Relaxed structures from a DFT study of the Σ3 (441)/(225)[1-10] asymmetric tilt grain boundary in bcc W

They can include metastable forms and reference structures, such as a clean host or a free molecule. Learned potentials proposed many of the starting structures, and made any amorphous part.

One form of the boundary (W94), relaxed in r2SCAN:
94
Lattice="4.4816 0 0 2.2408 12.8725 -0.0065 2.2408 -5.5335 26.5138" pbc="T T T"
W 3.361 12.088 0.138
W 5.602 10.533 0.418
W 3.361 8.977 0.69
W 5.602 7.401 0.974
W 3.361 5.846 1.247
W 1.12 4.292 1.498
W 3.361 2.723 1.8
W 1.12 1.156 2.073
W 3.361 -0.389 2.325
W 3.361 10.911 2.626
W 5.602 9.344 2.897
W 3.361 7.802 3.149
W 5.602 6.223 3.457
W 3.361 4.673 3.711
W 1.12 3.161 3.906
W 3.361 1.541 4.371
W 1.12 -0.025 4.554
W 5.602 11.329 4.709
W 3.361 9.72 5.192
W 5.602 8.153 5.376
W 3.361 6.648 5.503
W 5.602 4.973 6.085
W 1.12 2.104 6.175
W 3.361 0.207 6.962
W 5.602 10.291 6.995
W 3.361 2.907 7.344
W 3.361 5.567 7.749
W 3.361 8.375 7.768
W 3.361 11.099 8.175
W 5.602 0.904 8.447
W 5.602 3.686 8.701
W 5.602 6.409 8.995
W 5.602 9.087 9.262
W 3.361 -1.001 9.532
W 3.361 1.724 9.808
W 3.361 4.437 10.119
W 3.361 7.186 10.347
W 3.361 9.912 10.627
W 5.602 -0.232 10.923
W 5.602 2.493 11.176
W 5.602 5.234 11.459
W 5.602 7.96 11.746
W 3.361 -2.19 12.003
W 3.361 0.547 12.297
W 3.361 3.273 12.573
W 3.361 6.01 12.838
W 3.361 8.738 13.123
W 5.602 -1.412 13.388
W 5.602 1.316 13.674
W 5.602 4.053 13.938
W 5.602 6.778 14.214
W 5.602 9.515 14.508
W 3.361 -0.635 14.765
W 3.361 2.092 15.052
W 3.361 4.833 15.335
W 3.361 7.558 15.588
W 5.602 -2.586 15.884
W 5.602 0.14 16.164
W 5.602 2.889 16.392
W 5.602 5.602 16.703
W 5.602 8.327 16.979
W 3.361 -1.761 17.249
W 3.361 0.917 17.516
W 3.361 3.64 17.81
W 3.361 6.422 18.064
W 5.602 -3.773 18.336
W 5.602 -1.049 18.743
W 5.602 1.759 18.762
W 5.602 4.419 19.167
W 3.361 -2.966 19.516
W 5.602 7.118 19.549
W 7.843 5.221 20.336
W 3.361 2.353 20.426
W 5.602 0.678 21.008
W 3.361 -0.827 21.135
W 5.602 -2.395 21.319
W 3.361 -4.003 21.802
W 7.843 7.351 21.957
W 5.602 5.785 22.14
W 7.843 4.165 22.605
W 5.602 2.652 22.8
W 3.361 1.102 23.054
W 5.602 -0.476 23.362
W 3.361 -2.019 23.614
W 5.602 -3.586 23.885
W 5.602 7.715 24.186
W 7.843 6.169 24.438
W 5.602 4.603 24.711
W 7.843 3.034 25.013
W 5.602 1.48 25.264
W 3.361 -0.075 25.537
W 5.602 -1.651 25.821
W 3.361 -3.208 26.093
W 5.602 -4.763 26.373

One form of the boundary (W95), relaxed in r2SCAN:
95
Lattice="4.4816 0 0 2.2408 12.8725 -0.0076 2.2408 -2.6901 26.7863" pbc="T T T"
W 2.241 0 0
W 2.241 11.314 0.266
W 4.482 9.745 0.547
W 2.241 8.184 0.826
W 4.482 6.631 1.092
W 2.241 5.068 1.396
W 4.482 3.506 1.65
W 2.241 1.954 1.933
W 4.482 0.383 2.209
W 4.482 11.698 2.476
W 2.241 10.149 2.733
W 4.482 8.573 3.041
W 2.241 7.02 3.305
W 4.482 5.503 3.543
W 2.241 3.905 3.893
W 4.482 2.313 4.133
W 2.241 0.773 4.38
W 6.722 12.062 4.694
W 4.482 10.513 4.957
W 2.241 9.016 5.097
W 4.482 7.352 5.651
W 4.482 4.392 5.832
W 2.241 2.664 6.444
W 4.482 1.13 6.627
W 2.241 -0.364 6.726
W 2.241 5.356 6.923
W 6.722 10.829 7.317
W 2.241 7.978 7.356
W 4.482 3.372 8.142
W 4.482 6.104 8.291
W 4.482 8.807 8.577
W 2.241 1.385 9.02
W 4.482 11.456 8.985
W 2.241 4.122 9.398
W 2.241 6.843 9.709
W 6.722 9.586 9.948
W 4.482 -0.563 10.216
W 4.482 2.123 10.464
W 4.482 4.904 10.792
W 4.482 7.631 11.066
W 4.482 10.343 11.358
W 2.241 0.21 11.577
W 2.241 2.936 11.864
W 2.241 5.668 12.168
W 6.722 8.405 12.438
W 6.722 11.131 12.707
W 4.482 0.991 12.951
W 4.482 3.706 13.232
W 4.482 6.461 13.553
W 4.482 9.176 13.834
W 2.241 -0.965 14.078
W 2.241 1.762 14.347
W 6.722 4.498 14.616
W 6.722 7.231 14.921
W 6.722 9.956 15.207
W 4.482 -0.177 15.427
W 4.482 2.536 15.718
W 4.482 5.263 15.992
W 4.482 8.043 16.32
W 4.482 10.73 16.569
W 2.241 0.58 16.837
W 6.722 3.323 17.075
W 6.722 6.045 17.386
W 4.482 -1.289 17.8
W 6.722 8.782 17.765
W 4.482 1.359 18.207
W 4.482 4.062 18.493
W 4.482 6.795 18.643
W 6.722 2.188 19.429
W 2.241 -0.663 19.467
W 6.722 4.81 19.862
W 6.722 10.531 20.059
W 4.482 9.036 20.158
W 6.722 7.502 20.341
W 4.482 5.775 20.953
W 4.482 2.814 21.133
W 6.722 1.15 21.688
W 4.482 -0.346 21.828
W 2.241 -1.895 22.091
W 6.722 9.393 22.404
W 4.482 7.854 22.651
W 6.722 6.262 22.891
W 4.482 4.664 23.242
W 6.722 3.146 23.48
W 4.482 1.594 23.744
W 6.722 0.017 24.052
W 4.482 -1.532 24.309
W 4.482 9.784 24.576
W 6.722 8.212 24.852
W 4.482 6.661 25.135
W 6.722 5.099 25.389
W 4.482 3.536 25.692
W 6.722 1.982 25.959
W 4.482 0.422 26.237
W 6.722 -1.147 26.518

One form of the boundary (W93), relaxed in r2SCAN:
93
Lattice="4.4816 0 0 2.2408 12.8725 -0.0072 0 4.775 26.2302" pbc="T T T"
W 4.482 5.652 0.14
W 2.241 4.092 0.419
W 4.482 2.537 0.666
W 2.241 0.962 0.975
W 2.241 12.275 1.254
W 4.482 10.731 1.504
W 2.241 9.161 1.802
W 4.482 7.602 2.055
W 2.241 6.051 2.34
W 4.482 4.473 2.626
W 2.241 2.934 2.889
W 4.482 1.41 3.09
W 4.482 12.676 3.53
W 2.241 11.106 3.722
W 4.482 9.582 3.917
W 2.241 7.991 4.312
W 4.482 6.41 4.542
W 2.241 4.857 4.75
W 4.482 3.232 5.171
W 2.241 13.207 5.371
W 4.482 11.381 6.129
W 4.482 8.524 6.235
W 2.241 1.205 6.513
W 2.241 6.759 6.864
W 4.482 5.255 7.014
W 2.241 3.824 7.069
W 2.241 9.458 7.363
W 2.241 12.099 7.665
W 4.482 2.066 7.82
W 4.482 7.476 8.548
W 4.482 10.21 8.714
W 4.482 12.925 8.984
W 2.241 2.745 9.35
W 2.241 5.515 9.443
W 2.241 8.247 9.813
W 2.241 10.98 10.116
W 2.241 13.709 10.358
W 4.482 3.557 10.631
W 4.482 6.253 10.887
W 4.482 9.022 11.2
W 4.482 11.748 11.486
W 4.482 14.457 11.761
W 2.241 4.337 11.988
W 2.241 7.06 12.286
W 2.241 9.798 12.578
W 2.241 12.525 12.859
W 2.241 15.253 13.109
W 4.482 5.108 13.374
W 4.482 7.835 13.655
W 4.482 10.573 13.947
W 4.482 13.296 14.245
W 2.241 3.176 14.472
W 2.241 5.885 14.747
W 2.241 8.611 15.033
W 2.241 11.38 15.346
W 2.241 14.076 15.601
W 4.482 3.924 15.875
W 4.482 6.653 16.117
W 4.482 9.386 16.42
W 4.482 12.118 16.79
W 4.482 14.888 16.883
W 2.241 4.708 17.249
W 2.241 7.423 17.519
W 2.241 10.157 17.685
W 2.241 15.566 18.413
W 4.482 5.534 18.568
W 4.482 8.175 18.87
W 2.241 12.377 19.219
W 4.482 13.809 19.164
W 4.482 10.873 19.369
W 4.482 16.427 19.72
W 2.241 9.109 19.998
W 2.241 6.252 20.104
W 4.482 4.426 20.862
W 2.241 14.401 21.061
W 4.482 12.776 21.483
W 2.241 11.223 21.691
W 4.482 9.642 21.921
W 2.241 8.051 22.316
W 4.482 6.526 22.511
W 2.241 4.957 22.703
W 2.241 16.222 23.143
W 4.482 14.698 23.344
W 2.241 13.159 23.607
W 4.482 11.581 23.893
W 2.241 10.031 24.178
W 4.482 8.472 24.431
W 2.241 6.902 24.729
W 4.482 5.358 24.979
W 4.482 16.671 25.258
W 2.241 15.096 25.567
W 4.482 13.541 25.814
W 2.241 11.981 26.093

One form of the boundary (W186), relaxed in r2SCAN:
186
Lattice="8.9633 0 -0.0011 -2.2408 12.8725 -0.0078 4.4899 -1.266 26.2418" pbc="T T T"
W -0.002 5.666 0.121
W 4.484 5.662 0.139
W 2.236 4.105 0.405
W 6.727 4.113 0.41
W -0.003 2.544 0.667
W 4.484 2.538 0.678
W 2.24 0.982 0.948
W 6.723 0.985 0.951
W 2.241 12.276 1.24
W 6.723 12.275 1.239
W -0.006 10.71 1.519
W 4.488 10.712 1.523
W 6.723 9.149 1.834
W 2.241 9.162 1.779
W -0.017 7.599 2.105
W 4.499 7.599 2.108
W 2.238 6.028 2.334
W 6.725 6.049 2.385
W -0.018 4.504 2.602
W 4.501 4.503 2.606
W 2.241 2.916 2.876
W 6.723 2.941 2.891
W 4.483 1.354 3.137
W 8.962 1.355 3.135
W -0.001 12.675 3.392
W 4.483 12.675 3.391
W 2.242 11.097 3.716
W 6.723 11.091 3.728
W -0.024 9.508 4.04
W 4.505 9.509 4.042
W 2.24 8.036 4.168
W 6.724 7.957 4.452
W -0.006 6.4 4.608
W 4.487 6.398 4.605
W 2.241 4.857 4.809
W 4.485 3.333 4.946
W 8.96 3.336 4.942
W 6.723 4.932 5.065
W 2.241 1.742 5.402
W 6.723 1.74 5.394
W 4.485 0.166 5.608
W 8.961 0.18 5.601
W -0.001 11.562 5.74
W 4.484 11.563 5.741
W 2.243 9.88 6.28
W 6.724 9.93 6.289
W 2.244 6.995 6.406
W 4.48 5.112 7.134
W 8.97 5.112 7.135
W 4.477 2.286 7.2
W 8.971 2.293 7.198
W -0.153 7.765 7.285
W 4.642 7.766 7.281
W 0.006 10.412 7.926
W 4.481 10.414 7.928
W 2.242 0.38 7.964
W 6.725 0.388 7.961
W 6.724 3.139 8.317
W 2.243 3.109 8.352
W 6.724 5.814 8.47
W 2.244 5.79 8.61
W 2.244 8.538 8.838
W 6.724 8.533 8.794
W 2.244 11.267 9.146
W 6.724 11.272 9.151
W 4.487 1.084 9.438
W 8.962 1.087 9.438
W 4.486 3.881 9.686
W 8.964 3.883 9.685
W 4.502 6.591 9.937
W 8.948 6.593 9.935
W 4.49 9.278 10.24
W 8.96 9.279 10.239
W 0.006 12.048 10.502
W 4.481 12.049 10.5
W 2.243 1.908 10.788
W 6.725 1.915 10.784
W 6.725 4.646 11.047
W 2.242 4.641 11.075
W 2.244 7.355 11.314
W 6.724 7.351 11.296
W 2.244 10.088 11.599
W 6.724 10.087 11.594
W 4.485 -0.048 11.893
W 8.965 -0.047 11.894
W 4.487 2.685 12.158
W 8.963 2.684 12.156
W 4.487 5.414 12.432
W 8.963 5.414 12.427
W 4.483 8.128 12.716
W 8.967 8.13 12.712
W 4.484 10.862 12.969
W 8.966 10.862 12.965
W 2.243 0.727 13.276
W 6.725 0.728 13.273
W 2.242 3.46 13.529
W 6.726 3.462 13.526
W 2.246 6.176 13.814
W 6.722 6.176 13.809
W 2.246 8.906 14.086
W 6.722 8.905 14.084
W 2.244 11.637 14.347
W 6.724 11.638 14.348
W 4.485 1.503 14.647
W 8.965 1.502 14.642
W 4.485 4.239 14.945
W 8.965 4.234 14.928
W 4.484 6.944 15.195
W 8.967 6.949 15.167
W 4.484 9.675 15.458
W 8.966 9.682 15.453
W 6.728 -0.459 15.741
W 11.203 -0.458 15.74
W 2.249 2.311 16.003
W 6.719 2.312 16.002
W 2.261 4.997 16.307
W 6.707 4.999 16.305
W 2.245 7.707 16.557
W 6.723 7.709 16.556
W 2.247 10.503 16.804
W 6.722 10.506 16.803
W 4.485 0.318 17.091
W 8.965 0.322 17.096
W 4.485 3.057 17.447
W 8.965 3.051 17.403
W 8.965 5.8 17.631
W 4.485 5.776 17.772
W 4.485 8.451 17.925
W 8.966 8.481 17.889
W 6.728 1.176 18.314
W 11.203 1.178 18.315
W 4.484 11.202 18.281
W 8.967 11.21 18.277
W 6.567 3.824 18.961
W 11.362 3.824 18.956
W 2.238 9.296 19.044
W 6.732 9.304 19.042
W 2.239 6.477 19.106
W 6.729 6.478 19.107
W 8.965 4.594 19.835
W 4.485 1.66 19.952
W 8.966 1.71 19.962
W 6.725 0.027 20.501
W 11.21 0.028 20.502
W 2.248 11.41 20.64
W 6.724 11.424 20.634
W 4.486 9.85 20.848
W 8.968 9.848 20.84
W 4.486 6.658 21.176
W 2.249 8.254 21.3
W 6.724 8.257 21.295
W 8.968 6.732 21.433
W 6.722 5.192 21.636
W 11.215 5.19 21.633
W 4.485 3.633 21.789
W 8.969 3.554 22.073
W 6.704 2.081 22.199
W 11.233 2.081 22.202
W 4.486 0.499 22.514
W 8.967 0.493 22.526
W 11.21 -1.086 22.85
W 6.726 -1.085 22.85
W 2.247 10.235 23.107
W 6.726 10.236 23.104
W 4.486 8.649 23.35
W 8.968 8.674 23.365
W 6.708 7.087 23.635
W 11.227 7.086 23.639
W 4.484 5.541 23.857
W 8.971 5.562 23.907
W 6.71 3.991 24.133
W 11.226 3.991 24.137
W 4.486 2.441 24.408
W 8.968 2.427 24.463
W 6.721 0.878 24.719
W 11.215 0.88 24.722
W 4.486 -0.685 25.002
W 8.968 -0.686 25.002
W 4.486 10.605 25.29
W 8.969 10.608 25.294
W 11.212 9.046 25.574
W 6.725 9.052 25.564
W 4.482 7.477 25.831
W 8.973 7.485 25.837
W 6.725 5.928 26.102
W 11.211 5.924 26.121
